Relaxed structures: F-43m CdSe(110) on P-3m1 TiS2(0001)

4 cells of CdSe(110) on 10 of TiS2(0001), with [001] along [1-100]; the film is strained by −1.3% and −3.3% in the plane and +2.6% along its normal. The learned potential PET-MAD placed the film on the substrate, for up to three pairs of terminations. DFT then relaxed up to 6 Å on each side of the interface, with the rest of the substrate held and the rest of the film rigid, and the same atoms of each slab alone.

The interface (44 Cd, 80 S, 44 Se and 40 Ti atoms), relaxed in r2SCAN+rVV10:
208
Lattice="0 5.9101 0 -17.0609 0 0 0 0 60.48" pbc="T T F"
S -15.357 0.979 7.587
S -11.944 0.979 7.587
S -8.532 0.979 7.587
S -5.12 0.979 7.587
S -1.708 0.979 7.587
S -13.651 3.934 7.587
S -10.238 3.934 7.587
S -6.826 3.934 7.587
S -3.414 3.934 7.587
S -0.002 3.934 7.587
Ti -15.36 2.942 8.999
Ti -11.947 2.942 8.999
Ti -8.535 2.942 8.999
Ti -5.123 2.942 8.999
Ti -1.711 2.942 8.999
Ti -13.654 5.897 8.999
Ti -10.241 5.897 8.999
Ti -6.829 5.897 8.999
Ti -3.417 5.897 8.999
Ti -0.005 5.897 8.999
S -13.65 1.965 10.403
S -10.238 1.965 10.403
S -6.826 1.965 10.403
S -3.414 1.965 10.403
S -0.002 1.965 10.403
S -15.357 4.92 10.403
S -11.944 4.92 10.403
S -8.532 4.92 10.403
S -5.12 4.92 10.403
S -1.708 4.92 10.403
S -15.355 0.985 13.313
S -11.943 0.985 13.313
S -8.53 0.985 13.313
S -5.118 0.985 13.313
S -1.706 0.985 13.313
S -13.649 3.94 13.313
S -10.236 3.94 13.313
S -6.824 3.94 13.313
S -3.412 3.94 13.313
S 0 3.94 13.313
Ti -13.649 0 14.72
Ti -10.236 0 14.72
Ti -6.824 0 14.72
Ti -3.412 0 14.72
Ti 0 0 14.72
Ti -15.355 2.955 14.72
Ti -11.943 2.955 14.72
Ti -8.53 2.955 14.72
Ti -5.118 2.955 14.72
Ti -1.706 2.955 14.72
S -13.649 1.97 16.126
S -10.236 1.97 16.126
S -6.824 1.97 16.126
S -3.412 1.97 16.126
S 0 1.97 16.126
S -15.355 4.925 16.126
S -11.943 4.925 16.126
S -8.53 4.925 16.126
S -5.118 4.925 16.126
S -1.706 4.925 16.126
S -15.355 0.985 19.037
S -11.943 0.985 19.037
S -8.53 0.985 19.037
S -5.118 0.985 19.037
S -1.706 0.985 19.037
S -13.649 3.94 19.037
S -10.236 3.94 19.037
S -6.824 3.94 19.037
S -3.412 3.94 19.037
S 0 3.94 19.037
Ti -13.649 0 20.444
Ti -10.236 0 20.444
Ti -6.824 0 20.444
Ti -3.412 0 20.444
Ti 0 0 20.444
Ti -15.355 2.955 20.444
Ti -11.943 2.955 20.444
Ti -8.53 2.955 20.444
Ti -5.118 2.955 20.444
Ti -1.706 2.955 20.444
S -13.649 1.97 21.85
S -10.236 1.97 21.85
S -6.824 1.97 21.85
S -3.412 1.97 21.85
S 0 1.97 21.85
S -15.355 4.925 21.85
S -11.943 4.925 21.85
S -8.53 4.925 21.85
S -5.118 4.925 21.85
S -1.706 4.925 21.85
S -15.369 0.984 24.748
S -11.946 0.988 24.728
S -8.523 0.988 24.728
S -5.101 0.983 24.749
S -13.655 3.934 24.732
S -10.235 3.946 24.721
S -6.814 3.933 24.733
S -1.705 0.987 24.77
S -3.402 3.911 24.764
S -0.008 3.912 24.763
Ti -10.235 0 26.115
Ti -11.938 2.964 26.132
Ti -8.53 2.963 26.132
Ti -13.649 5.9 26.119
Ti -6.822 5.898 26.12
Ti 0 5.868 26.149
Ti -15.346 2.946 26.158
Ti -5.122 2.944 26.161
Ti -1.703 2.931 26.198
Ti -3.41 5.866 26.151
S -13.631 1.968 27.548
S -10.235 1.977 27.526
S -15.347 4.915 27.535
S -11.941 4.928 27.536
S -8.529 4.928 27.536
S -5.122 4.914 27.536
S -1.704 4.914 27.543
S -17.042 1.955 27.605
S -6.84 1.966 27.55
S -3.427 1.954 27.607
Se -10.219 0.178 30.446
Se -14.448 0.178 30.453
Se -5.987 0.179 30.454
Se -1.685 0.162 30.479
Cd -16.6 1.509 30.888
Cd -3.833 1.51 30.872
Cd -12.332 1.498 31.058
Cd -8.105 1.499 31.055
Cd -14.523 4.858 32.746
Cd -10.217 4.86 32.744
Cd -5.911 4.858 32.747
Se -16.626 3.282 32.797
Se -3.812 3.277 32.791
Cd -1.691 4.841 32.773
Se -12.363 3.335 32.866
Se -8.072 3.335 32.865
Se -14.492 0.321 35.008
Se -10.218 0.325 35.01
Se -5.945 0.322 35.008
Se -1.689 0.327 35.013
Cd -16.616 1.868 35.024
Cd -12.355 1.851 35.044
Cd -8.082 1.852 35.043
Cd -3.821 1.869 35.022
Se -16.617 3.294 37.234
Se -12.351 3.294 37.234
Se -8.086 3.294 37.234
Se -3.821 3.294 37.234
Cd -14.484 4.823 37.234
Cd -10.219 4.823 37.234
Cd -5.954 4.823 37.234
Cd -1.689 4.823 37.234
Se -14.484 0.339 39.451
Se -10.219 0.339 39.451
Se -5.954 0.339 39.451
Se -1.688 0.339 39.451
Cd -16.617 1.868 39.452
Cd -12.352 1.868 39.452
Cd -8.087 1.868 39.452
Cd -3.821 1.868 39.452
Se -16.617 3.294 41.669
Se -12.351 3.294 41.669
Se -8.086 3.294 41.669
Se -3.821 3.294 41.669
Cd -14.484 4.823 41.669
Cd -10.219 4.823 41.669
Cd -5.954 4.823 41.669
Cd -1.689 4.823 41.669
Se -14.484 0.339 43.886
Se -10.219 0.339 43.886
Se -5.954 0.339 43.886
Se -1.688 0.339 43.886
Cd -16.617 1.868 43.887
Cd -12.352 1.868 43.887
Cd -8.087 1.868 43.887
Cd -3.821 1.868 43.887
Se -16.617 3.294 46.104
Se -12.351 3.294 46.104
Se -8.086 3.294 46.104
Se -3.821 3.294 46.104
Cd -14.484 4.823 46.104
Cd -10.219 4.823 46.104
Cd -5.954 4.823 46.104
Cd -1.689 4.823 46.104
Cd -16.612 1.82 48.263
Cd -12.347 1.82 48.263
Cd -8.082 1.82 48.263
Cd -3.817 1.82 48.263
Se -14.481 0.288 48.361
Se -10.216 0.288 48.361
Se -5.95 0.288 48.361
Se -1.685 0.288 48.361
Se -16.616 3.29 50.456
Se -12.351 3.29 50.456
Se -8.086 3.29 50.456
Se -3.821 3.29 50.456
Cd -14.483 4.822 50.66
Cd -10.218 4.822 50.66
Cd -5.953 4.822 50.66
Cd -1.688 4.822 50.66
Cd -16.615 1.394 52.203
Cd -12.35 1.394 52.203
Cd -8.085 1.394 52.203
Cd -3.819 1.394 52.203
Se -14.481 0.167 52.954
Se -10.216 0.167 52.954
Se -5.951 0.167 52.954
Se -1.686 0.167 52.954

The strained slab of F-43m CdSe(110) alone (44 Cd and 44 Se atoms), relaxed in r2SCAN+rVV10:
88
Lattice="0 5.9101 0 -17.0609 0 0 0 0 35.84" pbc="T T F"
Se -14.48 0.133 6.635
Se -10.214 0.133 6.635
Se -5.949 0.133 6.635
Se -1.684 0.133 6.635
Cd -16.612 1.363 7.382
Cd -12.347 1.363 7.383
Cd -8.082 1.363 7.382
Cd -3.817 1.363 7.383
Cd -14.482 4.795 8.932
Cd -10.216 4.795 8.932
Cd -5.951 4.795 8.932
Cd -1.686 4.795 8.932
Se -16.615 3.259 9.129
Se -12.35 3.259 9.129
Se -8.085 3.259 9.129
Se -3.82 3.259 9.129
Se -14.483 0.259 11.232
Se -10.218 0.259 11.232
Se -5.952 0.259 11.232
Se -1.687 0.259 11.232
Cd -16.614 1.792 11.322
Cd -12.349 1.792 11.322
Cd -8.084 1.792 11.322
Cd -3.819 1.792 11.322
Se -16.619 3.263 13.486
Se -12.353 3.263 13.486
Se -8.088 3.263 13.486
Se -3.823 3.263 13.486
Cd -14.486 4.792 13.486
Cd -10.221 4.792 13.486
Cd -5.956 4.792 13.486
Cd -1.691 4.792 13.486
Se -14.486 0.308 15.703
Se -10.221 0.308 15.703
Se -5.955 0.308 15.703
Se -1.69 0.308 15.703
Cd -16.619 1.837 15.703
Cd -12.354 1.837 15.703
Cd -8.088 1.837 15.703
Cd -3.823 1.837 15.703
Se -16.619 3.263 17.921
Se -12.353 3.263 17.921
Se -8.088 3.263 17.921
Se -3.823 3.263 17.921
Cd -14.486 4.792 17.921
Cd -10.221 4.792 17.921
Cd -5.956 4.792 17.921
Cd -1.691 4.792 17.921
Se -14.486 0.308 20.138
Se -10.221 0.308 20.138
Se -5.955 0.308 20.138
Se -1.69 0.308 20.138
Cd -16.619 1.837 20.138
Cd -12.354 1.837 20.138
Cd -8.088 1.837 20.138
Cd -3.823 1.837 20.138
Se -16.619 3.263 22.356
Se -12.353 3.263 22.356
Se -8.088 3.263 22.356
Se -3.823 3.263 22.356
Cd -14.486 4.792 22.356
Cd -10.221 4.792 22.356
Cd -5.956 4.792 22.356
Cd -1.691 4.792 22.356
Cd -16.614 1.788 24.515
Cd -12.349 1.788 24.515
Cd -8.084 1.788 24.515
Cd -3.818 1.788 24.515
Se -14.483 0.257 24.612
Se -10.218 0.257 24.612
Se -5.952 0.257 24.612
Se -1.687 0.257 24.612
Se -16.618 3.258 26.708
Se -12.353 3.258 26.708
Se -8.088 3.258 26.708
Se -3.822 3.258 26.708
Cd -14.485 4.791 26.911
Cd -10.22 4.791 26.911
Cd -5.955 4.791 26.911
Cd -1.69 4.791 26.911
Cd -16.617 1.362 28.455
Cd -12.352 1.362 28.455
Cd -8.086 1.362 28.455
Cd -3.821 1.362 28.455
Se -14.483 0.136 29.205
Se -10.218 0.136 29.205
Se -5.953 0.136 29.205
Se -1.688 0.136 29.205
